Relaxed structures from a DFT study of CH adsorbed on Ir(111) precovered with 15.5 Zn per nm²

They can include metastable forms and reference structures, such as a clean host or a free molecule. Learned potentials proposed many of the starting structures, and made any amorphous part.

A slab (CHIr96Zn16), relaxed in rev-vdW-DF2 with the first 64 atoms held:
114
Lattice="10.9144 0 0 -5.4572 9.4522 0 0 0 27.5" pbc="T T F"
Ir 1.364 0.788 6
Ir 4.093 0.788 6
Ir 6.822 0.788 6
Ir 9.55 0.788 6
Ir 0 3.151 6
Ir 2.729 3.151 6
Ir 5.457 3.151 6
Ir 8.186 3.151 6
Ir -1.364 5.514 6
Ir 1.364 5.514 6
Ir 4.093 5.514 6
Ir 6.822 5.514 6
Ir -2.729 7.877 6
Ir 0 7.877 6
Ir 2.729 7.877 6
Ir 5.457 7.877 6
Ir 0 0 8.228
Ir 2.729 0 8.228
Ir 5.457 0 8.228
Ir 8.186 0 8.228
Ir -1.364 2.363 8.228
Ir 1.364 2.363 8.228
Ir 4.093 2.363 8.228
Ir 6.822 2.363 8.228
Ir -2.729 4.726 8.228
Ir 0 4.726 8.228
Ir 2.729 4.726 8.228
Ir 5.457 4.726 8.228
Ir -4.093 7.089 8.228
Ir -1.364 7.089 8.228
Ir 1.364 7.089 8.228
Ir 4.093 7.089 8.228
Ir 0 1.575 10.456
Ir 2.729 1.575 10.456
Ir 5.457 1.575 10.456
Ir 8.186 1.575 10.456
Ir -1.364 3.938 10.456
Ir 1.364 3.938 10.456
Ir 4.093 3.938 10.456
Ir 6.822 3.938 10.456
Ir -2.729 6.301 10.456
Ir 0 6.301 10.456
Ir 2.729 6.301 10.456
Ir 5.457 6.301 10.456
Ir -4.093 8.665 10.456
Ir -1.364 8.665 10.456
Ir 1.364 8.665 10.456
Ir 4.093 8.665 10.456
Ir 1.364 0.788 12.684
Ir 4.093 0.788 12.684
Ir 6.822 0.788 12.684
Ir 9.55 0.788 12.684
Ir 0 3.151 12.684
Ir 2.729 3.151 12.684
Ir 5.457 3.151 12.684
Ir 8.186 3.151 12.684
Ir -1.364 5.514 12.684
Ir 1.364 5.514 12.684
Ir 4.093 5.514 12.684
Ir 6.822 5.514 12.684
Ir -2.729 7.877 12.684
Ir 0 7.877 12.684
Ir 2.729 7.877 12.684
Ir 5.457 7.877 12.684
Ir -1.358 2.359 14.896
Ir 1.371 2.366 14.903
Ir 4.098 2.367 14.902
Ir 6.826 2.359 14.896
Ir -2.723 4.724 14.896
Ir 0.007 4.722 14.91
Ir 2.734 4.719 14.904
Ir 5.463 4.723 14.91
Ir -1.353 7.083 14.903
Ir 1.368 7.087 14.905
Ir 4.102 7.088 14.904
Ir 6.82 7.083 14.902
Ir -2.723 9.449 14.884
Ir 0.011 9.445 14.903
Ir 2.735 9.448 14.91
Ir 5.458 9.444 14.903
Ir 0.01 1.569 17.11
Ir 2.74 1.558 17.107
Ir 5.467 1.568 17.114
Ir 8.197 1.574 17.118
Ir -1.358 3.929 17.118
Ir 6.837 3.929 17.115
Ir -2.718 6.296 17.114
Ir 2.739 6.295 17.079
Ir -4.073 8.663 17.107
Ir -1.361 8.662 17.106
Ir 1.377 3.936 17.158
Ir 4.102 3.937 17.157
Ir 0.015 6.294 17.152
Ir 5.463 6.294 17.157
Ir 1.379 8.655 17.152
Ir 4.101 8.655 17.158
Zn 1.375 0.781 19.312
Zn 4.103 0.779 19.31
Zn 6.823 0.807 19.3
Zn 9.575 0.809 19.304
Zn -0.006 3.118 19.304
Zn 2.736 3.087 19.294
Zn 5.485 3.122 19.299
Zn 8.198 3.143 19.322
Zn -1.381 5.502 19.3
Zn 6.86 5.504 19.299
Zn -2.717 7.872 19.31
Zn -0.033 7.896 19.289
Zn 5.516 7.902 19.294
Zn 1.31 5.467 19.398
Zn 4.163 5.473 19.396
Zn 2.742 7.946 19.398
C 2.735 6.297 20.513
H 2.735 6.297 21.609

A slab (CHIr96Zn16), relaxed in rev-vdW-DF2 with the first 64 atoms held:
114
Lattice="10.9144 0 0 -5.4572 9.4522 0 0 0 27.5" pbc="T T F"
Ir 1.364 0.788 6
Ir 4.093 0.788 6
Ir 6.822 0.788 6
Ir 9.55 0.788 6
Ir 0 3.151 6
Ir 2.729 3.151 6
Ir 5.457 3.151 6
Ir 8.186 3.151 6
Ir -1.364 5.514 6
Ir 1.364 5.514 6
Ir 4.093 5.514 6
Ir 6.822 5.514 6
Ir -2.729 7.877 6
Ir 0 7.877 6
Ir 2.729 7.877 6
Ir 5.457 7.877 6
Ir 0 0 8.228
Ir 2.729 0 8.228
Ir 5.457 0 8.228
Ir 8.186 0 8.228
Ir -1.364 2.363 8.228
Ir 1.364 2.363 8.228
Ir 4.093 2.363 8.228
Ir 6.822 2.363 8.228
Ir -2.729 4.726 8.228
Ir 0 4.726 8.228
Ir 2.729 4.726 8.228
Ir 5.457 4.726 8.228
Ir -4.093 7.089 8.228
Ir -1.364 7.089 8.228
Ir 1.364 7.089 8.228
Ir 4.093 7.089 8.228
Ir 0 1.575 10.456
Ir 2.729 1.575 10.456
Ir 5.457 1.575 10.456
Ir 8.186 1.575 10.456
Ir -1.364 3.938 10.456
Ir 1.364 3.938 10.456
Ir 4.093 3.938 10.456
Ir 6.822 3.938 10.456
Ir -2.729 6.301 10.456
Ir 0 6.301 10.456
Ir 2.729 6.301 10.456
Ir 5.457 6.301 10.456
Ir -4.093 8.665 10.456
Ir -1.364 8.665 10.456
Ir 1.364 8.665 10.456
Ir 4.093 8.665 10.456
Ir 1.364 0.788 12.684
Ir 4.093 0.788 12.684
Ir 6.822 0.788 12.684
Ir 9.55 0.788 12.684
Ir 0 3.151 12.684
Ir 2.729 3.151 12.684
Ir 5.457 3.151 12.684
Ir 8.186 3.151 12.684
Ir -1.364 5.514 12.684
Ir 1.364 5.514 12.684
Ir 4.093 5.514 12.684
Ir 6.822 5.514 12.684
Ir -2.729 7.877 12.684
Ir 0 7.877 12.684
Ir 2.729 7.877 12.684
Ir 5.457 7.877 12.684
Ir 2.736 0.001 14.904
Ir 5.463 0 14.904
Ir -1.36 2.363 14.895
Ir 1.375 2.36 14.905
Ir 4.099 2.359 14.909
Ir 6.824 2.358 14.904
Ir 0.011 4.72 14.905
Ir 2.736 4.719 14.905
Ir 5.46 4.719 14.904
Ir 8.184 4.718 14.905
Ir -4.084 7.084 14.896
Ir -1.358 7.095 14.904
Ir 1.366 7.085 14.895
Ir 4.098 7.087 14.894
Ir -5.453 9.449 14.894
Ir 2.737 9.447 14.895
Ir 0.005 1.571 17.109
Ir 2.738 1.568 17.132
Ir 5.47 1.568 17.132
Ir 8.202 1.571 17.111
Ir -1.353 3.932 17.119
Ir 4.104 3.934 17.132
Ir -2.718 6.295 17.115
Ir 0.011 6.294 17.119
Ir 2.735 6.299 17.109
Ir 5.473 6.299 17.109
Ir -4.083 8.652 17.109
Ir 1.376 8.652 17.111
Ir 4.105 8.657 17.133
Ir 1.382 3.928 17.151
Ir 6.828 3.93 17.156
Ir -1.354 8.663 17.156
Zn 1.301 0.738 19.268
Zn 6.904 0.74 19.269
Zn 9.561 0.783 19.324
Zn -0.008 3.145 19.308
Zn 8.225 3.147 19.309
Zn -1.353 5.507 19.309
Zn 1.365 5.523 19.308
Zn 6.847 5.531 19.311
Zn 4.104 5.593 19.268
Zn -2.731 7.845 19.311
Zn 0.022 7.844 19.309
Zn 2.738 7.869 19.324
Zn 5.472 7.868 19.326
Zn 4.104 0.711 19.375
Zn 2.694 3.17 19.377
Zn 5.529 3.179 19.375
C 4.122 2.345 20.529
H 4.122 2.345 21.627
